Relaxed point defects in GaTi4N3 (P63/mmc)

Each is one defect in a periodic cell, named by the atoms that it adds and removes. Nearby atoms may have rearranged, and its site needn't be the most stable one. Unless it was free, the lattice is the bulk crystal's, which may come from another functional.

One interstitial S atom (Ga14N42STi56), relaxed in r2SCAN with the lattice free:
113
Lattice="-5.9995 -5.1958 0 -7.4993 2.5979 0 0 0 -23.193" pbc="T T T"
N -5.993 -5.187 -23.127
N -10.498 -2.589 -23.125
N -7.492 -2.587 -23.125
N -4.495 -2.589 -23.132
N -8.995 0.01 -23.127
N -5.995 0.007 -23.127
N -2.994 0.005 -23.125
Ti -8.994 -3.456 -21.872
Ti -5.994 -3.455 -21.877
Ti -10.495 -0.858 -21.877
Ti -7.496 -0.857 -21.871
Ti -4.494 -0.858 -21.877
Ti -1.494 -0.856 -21.871
Ti -5.994 1.739 -21.871
N -7.494 -4.321 -20.669
N -11.995 -1.723 -20.67
N -8.995 -1.723 -20.669
N -5.994 -1.724 -20.67
N -2.996 -1.724 -20.67
N -7.495 0.874 -20.669
N -4.495 0.873 -20.669
Ti -5.995 -5.187 -19.537
Ti -10.494 -2.59 -19.536
Ti -7.495 -2.59 -19.536
Ti -4.495 -2.59 -19.537
Ti -8.995 0.008 -19.537
Ti -5.994 0.008 -19.537
Ti -2.995 0.009 -19.536
Ga -8.994 -3.456 -17.369
Ga -5.996 -3.455 -17.369
Ga -10.494 -0.859 -17.369
Ga -7.494 -0.859 -17.369
Ga -4.494 -0.857 -17.369
Ga -1.497 -0.858 -17.369
Ga -5.994 1.742 -17.369
Ti -5.995 -5.187 -15.2
Ti -10.494 -2.59 -15.201
Ti -7.495 -2.59 -15.201
Ti -4.495 -2.59 -15.2
Ti -8.995 0.008 -15.2
Ti -5.994 0.008 -15.2
Ti -2.995 0.009 -15.201
N -7.494 -4.321 -14.068
N -11.995 -1.723 -14.067
N -8.995 -1.723 -14.068
N -5.994 -1.724 -14.067
N -2.996 -1.724 -14.067
N -7.495 0.874 -14.068
N -4.495 0.873 -14.068
Ti -8.994 -3.455 -12.865
Ti -5.994 -3.455 -12.86
Ti -10.495 -0.858 -12.86
Ti -7.496 -0.857 -12.866
Ti -4.494 -0.858 -12.86
Ti -1.494 -0.856 -12.866
Ti -5.994 1.739 -12.866
N -5.993 -5.187 -11.61
N -10.498 -2.589 -11.612
N -7.492 -2.587 -11.612
N -4.495 -2.589 -11.605
N -8.995 0.01 -11.61
N -5.995 0.007 -11.61
N -2.994 0.005 -11.612
Ti -7.503 -4.324 -10.361
Ti -8.989 -1.73 -10.361
Ti -7.495 0.875 -10.364
Ti -4.492 0.883 -10.361
Ti -11.997 -1.731 -10.35
Ti -6 -1.717 -10.35
Ti -2.987 -1.723 -10.35
N -8.994 -3.455 -9.17
N -7.489 -0.852 -9.163
N -1.493 -0.865 -9.163
N -6.003 1.742 -9.163
N -5.996 -3.455 -9.148
N -10.494 -0.858 -9.148
N -4.494 -0.857 -9.148
Ti -10.485 -2.609 -8.032
Ti -7.517 -2.588 -8.032
Ti -4.495 -2.59 -8.009
Ti -8.97 0 -8.01
Ti -5.999 0.033 -8.009
Ti -2.983 0.027 -8.032
Ti -0.014 -0.009 -8.01
Ga -7.43 -4.138 -5.772
S -4.489 -2.585 -5.772
Ga -11.952 -2.3 -5.772
Ga -9.182 -1.762 -5.772
Ga -6.519 -1.473 -5.772
Ga -2.508 -1.391 -5.772
Ga -4.367 0.734 -5.772
Ga -7.492 0.874 -5.772
Ti -10.485 -2.609 -3.512
Ti -7.517 -2.588 -3.512
Ti -4.495 -2.59 -3.535
Ti -8.97 0 -3.534
Ti -5.999 0.033 -3.535
Ti -2.983 0.027 -3.512
Ti -0.014 -0.009 -3.534
N -8.994 -3.455 -2.374
N -5.996 -3.455 -2.396
N -10.494 -0.858 -2.396
N -7.489 -0.852 -2.381
N -4.494 -0.857 -2.396
N -1.493 -0.865 -2.381
N -6.003 1.742 -2.381
Ti -7.503 -4.324 -1.183
Ti -11.997 -1.731 -1.194
Ti -8.989 -1.73 -1.183
Ti -6 -1.717 -1.194
Ti -2.987 -1.723 -1.194
Ti -7.495 0.875 -1.18
Ti -4.492 0.883 -1.183

One interstitial F atom (FGa14N42Ti56), relaxed in r2SCAN with the lattice free:
113
Lattice="5.9893 5.1869 0 1.4973 -7.7803 0 0 0 -23.1057" pbc="T T T"
Ti 1.499 -6.051 -21.854
Ti 2.995 -3.453 -21.871
Ti 5.992 -3.449 -21.854
Ti 1.493 -0.859 -21.854
Ti 4.492 -0.858 -21.865
Ti 2.996 1.732 -21.865
Ti 5.987 1.733 -21.865
N 1.504 -4.319 -20.671
N 4.49 -4.311 -20.671
N 2.99 -1.729 -20.671
N 4.492 0.869 -20.676
N 6.004 -1.731 -20.646
N 1.484 0.86 -20.646
N 5.988 3.479 -20.646
Ti 1.497 -7.775 -19.461
Ti 3.005 -5.176 -19.519
Ti 1.497 -2.6 -19.519
Ti 4.482 -2.583 -19.519
Ti 3.007 -0.001 -19.536
Ti 5.988 0.019 -19.536
Ti 4.48 2.591 -19.536
F 1.497 -7.775 -17.328
Ga 1.467 -5.573 -17.328
Ga 5.594 -3.716 -17.328
Ga 2.995 -3.453 -17.328
Ga 1.923 -1.07 -17.328
Ga 4.674 -0.863 -17.328
Ga 2.901 1.578 -17.328
Ga 5.901 1.893 -17.328
Ti 1.497 -7.775 -15.194
Ti 3.005 -5.176 -15.137
Ti 1.497 -2.6 -15.137
Ti 4.482 -2.583 -15.137
Ti 3.007 -0.001 -15.12
Ti 5.988 0.019 -15.12
Ti 4.48 2.591 -15.12
N 1.504 -4.319 -13.985
N 4.49 -4.311 -13.985
N 2.99 -1.729 -13.985
N 6.004 -1.731 -14.01
N 1.484 0.86 -14.01
N 4.492 0.869 -13.98
N 5.988 3.479 -14.01
Ti 1.499 -6.051 -12.802
Ti 2.995 -3.453 -12.785
Ti 5.992 -3.449 -12.802
Ti 1.493 -0.859 -12.802
Ti 4.492 -0.858 -12.791
Ti 2.996 1.732 -12.791
Ti 5.987 1.733 -12.791
N 1.497 -7.775 -11.54
N 2.993 -5.183 -11.539
N 1.497 -2.587 -11.539
N 4.493 -2.589 -11.539
N 2.994 0.002 -11.539
N 5.992 0.006 -11.539
N 4.49 2.6 -11.539
Ti 1.497 -4.319 -10.281
Ti 4.494 -4.317 -10.281
Ti 2.993 -1.723 -10.281
Ti 5.99 -1.724 -10.287
Ti 1.497 0.869 -10.287
Ti 4.492 0.869 -10.28
Ti 5.989 3.464 -10.287
N 1.497 -6.047 -9.08
N 2.995 -3.453 -9.079
N 5.99 -3.453 -9.08
N 1.497 -0.859 -9.08
N 4.493 -0.86 -9.08
N 2.993 1.733 -9.08
N 5.989 1.735 -9.08
Ti 1.497 -7.775 -7.946
Ti 2.995 -5.182 -7.944
Ti 1.497 -2.589 -7.944
Ti 4.492 -2.588 -7.944
Ti 2.994 0.005 -7.944
Ti 5.989 0.004 -7.944
Ti 4.492 2.598 -7.944
Ga 1.497 -4.318 -5.775
Ga 4.492 -4.317 -5.775
Ga 2.994 -1.724 -5.775
Ga 5.989 -1.724 -5.775
Ga 1.497 0.869 -5.775
Ga 4.492 0.869 -5.775
Ga 5.989 3.463 -5.775
Ti 1.497 -7.775 -3.604
Ti 2.995 -5.182 -3.606
Ti 1.497 -2.589 -3.606
Ti 4.492 -2.588 -3.606
Ti 2.994 0.005 -3.606
Ti 5.989 0.004 -3.606
Ti 4.492 2.598 -3.606
N 1.497 -6.047 -2.47
N 2.995 -3.453 -2.471
N 5.99 -3.453 -2.47
N 1.497 -0.859 -2.47
N 4.493 -0.86 -2.47
N 2.993 1.733 -2.47
N 5.989 1.735 -2.47
Ti 1.497 -4.319 -1.269
Ti 4.494 -4.317 -1.269
Ti 2.993 -1.723 -1.269
Ti 5.99 -1.724 -1.263
Ti 1.497 0.869 -1.263
Ti 4.492 0.869 -1.27
Ti 5.989 3.464 -1.263
N 1.497 -7.775 -0.01
N 2.993 -5.183 -0.011
N 1.497 -2.587 -0.011
N 4.493 -2.589 -0.011
N 2.994 0.002 -0.011
N 5.992 0.006 -0.011
N 4.49 2.6 -0.011

One interstitial Fe atom (FeGa14N42Ti56, net moment 2.3 μB), relaxed in r2SCAN with the lattice free:
113
Lattice="5.9937 5.1819 0 1.5028 -7.7778 0 0 0 -23.1455" pbc="T T T"
N 2.98 -5.211 -23.129
N 1.476 -2.615 -23.131
N 4.476 -2.621 -23.127
N 2.98 -0.024 -23.128
N 5.977 -0.025 -23.128
N 4.475 2.566 -23.132
N 5.974 5.156 -23.129
Ti 1.481 -6.074 -21.874
Ti 2.98 -3.482 -21.873
Ti 5.978 -3.483 -21.874
Ti 1.478 -0.892 -21.873
Ti 4.474 -0.89 -21.871
Ti 2.976 1.703 -21.877
Ti 5.974 1.7 -21.877
N 1.48 -4.345 -20.67
N 4.478 -4.347 -20.671
N 2.977 -1.754 -20.669
N 5.976 -1.755 -20.669
N 1.478 0.839 -20.67
N 4.476 0.839 -20.67
N 5.973 3.429 -20.671
Ti 2.98 -5.21 -19.534
Ti 1.479 -2.617 -19.534
Ti 4.477 -2.619 -19.535
Ti 2.977 -0.025 -19.535
Ti 5.976 -0.027 -19.534
Ti 4.474 2.566 -19.535
Ti 5.972 5.158 -19.535
Ga 1.481 -6.072 -17.366
Ga 2.978 -3.48 -17.366
Ga 5.975 -3.481 -17.366
Ga 1.476 -0.888 -17.366
Ga 4.476 -0.89 -17.366
Ga 2.976 1.703 -17.366
Ga 5.974 1.703 -17.366
Ti 2.98 -5.21 -15.197
Ti 1.479 -2.617 -15.197
Ti 4.477 -2.619 -15.196
Ti 2.977 -0.025 -15.196
Ti 5.976 -0.027 -15.197
Ti 4.474 2.566 -15.196
Ti 5.972 5.158 -15.196
N 1.48 -4.345 -14.061
N 4.478 -4.347 -14.06
N 2.977 -1.754 -14.062
N 5.976 -1.755 -14.062
N 1.478 0.839 -14.061
N 4.476 0.839 -14.061
N 5.973 3.429 -14.06
Ti 1.481 -6.074 -12.857
Ti 2.98 -3.482 -12.858
Ti 5.978 -3.483 -12.857
Ti 1.478 -0.892 -12.858
Ti 4.474 -0.89 -12.86
Ti 2.976 1.703 -12.854
Ti 5.974 1.7 -12.854
N 2.98 -5.211 -11.602
N 1.476 -2.615 -11.6
N 4.476 -2.621 -11.604
N 2.98 -0.024 -11.603
N 5.977 -0.025 -11.603
N 4.475 2.566 -11.599
N 5.974 5.156 -11.602
Ti 2.976 -1.748 -10.354
Ti 5.967 -1.747 -10.357
Ti 1.49 -4.335 -10.347
Ti 4.478 -4.35 -10.342
Ti 1.476 0.836 -10.342
Ti 4.483 0.837 -10.341
Ti 5.967 3.431 -10.341
N 1.502 -6.076 -9.163
N 4.487 -0.876 -9.152
N 2.98 1.696 -9.154
N 2.974 -3.482 -9.145
N 5.961 -3.487 -9.147
N 1.474 -0.882 -9.128
N 5.971 1.701 -9.143
Ti 2.999 -5.221 -7.979
Ti 1.466 -2.615 -7.994
Ti 4.456 -2.605 -8.039
Ti 7.444 -2.62 -8.013
Ti 2.997 -0.047 -8.013
Ti 6.027 -0.043 -8.017
Ti 4.456 2.556 -7.96
Fe 2.029 -6.689 -5.793
Ga 1.7 -4.262 -5.793
Ga 4.593 -4.018 -5.793
Ga 2.868 -1.697 -5.793
Ga 5.676 -1.649 -5.793
Ga 5.121 1.025 -5.793
Ga 2.759 1.316 -5.793
Ga 6.058 3.668 -5.793
Ti 2.999 -5.221 -3.606
Ti 1.466 -2.615 -3.591
Ti 7.444 -2.62 -3.573
Ti 2.997 -0.047 -3.573
Ti 6.027 -0.043 -3.569
Ti 4.456 2.556 -3.625
Ti 4.456 -2.605 -3.547
N 1.474 -0.882 -2.457
N 1.502 -6.076 -2.423
N 2.974 -3.482 -2.441
N 5.961 -3.487 -2.439
N 4.487 -0.876 -2.433
N 2.98 1.696 -2.432
N 5.971 1.701 -2.443
Ti 1.49 -4.335 -1.239
Ti 4.478 -4.35 -1.243
Ti 2.976 -1.748 -1.232
Ti 5.967 -1.747 -1.229
Ti 1.476 0.836 -1.244
Ti 4.483 0.837 -1.245
Ti 5.967 3.431 -1.245
